Relaxed structures: Ir(111) on CaF2(110) (fluorite structure)

The metal film is strained to fit the substrate, and the learned potential PET-MAD placed it. DFT then relaxed the substrate's upper half and the film's two nearest planes, with the rest of the film rigid.

The substrate's slab alone (25 Ca and 50 F atoms), relaxed in r2SCAN+rVV10:
75
Lattice="0 5.4162 0 -19.149 0 0 0 0 28.2476" pbc="T T F"
F -17.234 1.294 5.5
F -13.405 1.294 5.5
F -9.575 1.294 5.5
F -5.745 1.294 5.5
F -1.915 1.294 5.5
F -17.234 4.127 5.501
F -13.404 4.127 5.501
F -9.575 4.127 5.501
F -5.745 4.127 5.501
F -1.915 4.127 5.501
Ca -15.319 0.003 5.657
Ca -11.49 0.003 5.657
Ca -7.66 0.003 5.657
Ca -3.83 0.003 5.657
Ca 0 0.003 5.657
F -15.319 1.362 7.443
F -11.49 1.362 7.443
F -7.66 1.362 7.443
F -3.83 1.362 7.443
F 0 1.362 7.443
Ca -17.234 2.71 7.361
Ca -13.404 2.71 7.361
Ca -9.575 2.71 7.361
Ca -5.745 2.71 7.361
Ca -1.915 2.71 7.361
F -15.319 4.058 7.443
F -11.489 4.058 7.443
F -7.66 4.058 7.443
F -3.83 4.058 7.443
F 0 4.058 7.443
Ca -15.319 0 9.341
Ca -11.489 0 9.341
Ca -7.66 0 9.341
Ca -3.83 0 9.341
Ca 0 0 9.341
F -17.234 1.354 9.341
F -13.404 1.354 9.341
F -9.575 1.354 9.341
F -5.745 1.354 9.341
F -1.915 1.354 9.341
F -17.234 4.062 9.341
F -13.404 4.062 9.341
F -9.575 4.062 9.341
F -5.745 4.062 9.341
F -1.915 4.062 9.341
F -15.319 1.36 11.239
F -11.49 1.36 11.239
F -7.66 1.36 11.239
F -3.83 1.36 11.239
F 0 1.36 11.239
F -15.319 4.056 11.239
F -11.49 4.056 11.239
F -7.66 4.056 11.239
F -3.83 4.056 11.239
F 0 4.056 11.239
Ca -17.234 2.708 11.322
Ca -13.405 2.708 11.322
Ca -9.575 2.708 11.322
Ca -5.745 2.708 11.322
Ca -1.915 2.708 11.322
Ca -15.319 0.001 13.025
Ca -11.49 0.001 13.025
Ca -7.66 0.001 13.025
Ca -3.83 0.001 13.025
Ca 0 0.001 13.025
F -17.234 1.293 13.18
F -13.404 1.293 13.18
F -9.575 1.293 13.18
F -5.745 1.293 13.18
F -1.915 1.293 13.18
F -17.234 4.126 13.18
F -13.405 4.126 13.18
F -9.575 4.126 13.18
F -5.745 4.126 13.18
F -1.915 4.126 13.18

The strained film alone (64 Ir atoms), relaxed in r2SCAN+rVV10:
64
Lattice="0 5.4162 0 -19.149 0 0 0 0 28.2476" pbc="T T F"
Ir -15.123 0.151 15.551
Ir -10.336 0.151 15.551
Ir -5.548 0.151 15.551
Ir -0.761 0.151 15.551
Ir -17.516 1.505 15.551
Ir -12.729 1.505 15.551
Ir -7.942 1.505 15.551
Ir -3.155 1.505 15.551
Ir -15.123 2.859 15.551
Ir -10.336 2.859 15.551
Ir -5.548 2.859 15.551
Ir -0.761 2.859 15.551
Ir -17.516 4.213 15.551
Ir -12.729 4.213 15.551
Ir -7.942 4.213 15.551
Ir -3.155 4.213 15.551
Ir -18.326 0.152 17.716
Ir -13.539 0.152 17.716
Ir -8.751 0.152 17.716
Ir -3.964 0.152 17.716
Ir -15.932 1.506 17.716
Ir -11.145 1.506 17.716
Ir -6.358 1.506 17.716
Ir -1.57 1.506 17.716
Ir -18.326 2.86 17.716
Ir -13.539 2.86 17.716
Ir -8.751 2.86 17.716
Ir -3.964 2.86 17.716
Ir -15.932 4.214 17.716
Ir -11.145 4.214 17.716
Ir -6.358 4.214 17.716
Ir -1.57 4.214 17.716
Ir -16.742 0.153 19.886
Ir -11.954 0.153 19.886
Ir -7.167 0.153 19.886
Ir -2.38 0.153 19.886
Ir -19.135 1.507 19.886
Ir -14.348 1.507 19.886
Ir -9.561 1.507 19.886
Ir -4.774 1.507 19.886
Ir -16.742 2.861 19.886
Ir -11.954 2.861 19.886
Ir -7.167 2.861 19.886
Ir -2.38 2.861 19.886
Ir -19.135 4.215 19.886
Ir -14.348 4.215 19.886
Ir -9.561 4.215 19.886
Ir -4.774 4.215 19.886
Ir -15.146 0.153 22.099
Ir -10.359 0.153 22.099
Ir -5.571 0.153 22.099
Ir -0.784 0.153 22.099
Ir -17.54 1.507 22.099
Ir -12.752 1.507 22.099
Ir -7.965 1.507 22.099
Ir -3.178 1.507 22.099
Ir -15.146 2.861 22.099
Ir -10.359 2.861 22.099
Ir -5.571 2.861 22.099
Ir -0.784 2.861 22.099
Ir -17.54 4.215 22.099
Ir -12.752 4.215 22.099
Ir -7.965 4.215 22.099
Ir -3.178 4.215 22.099
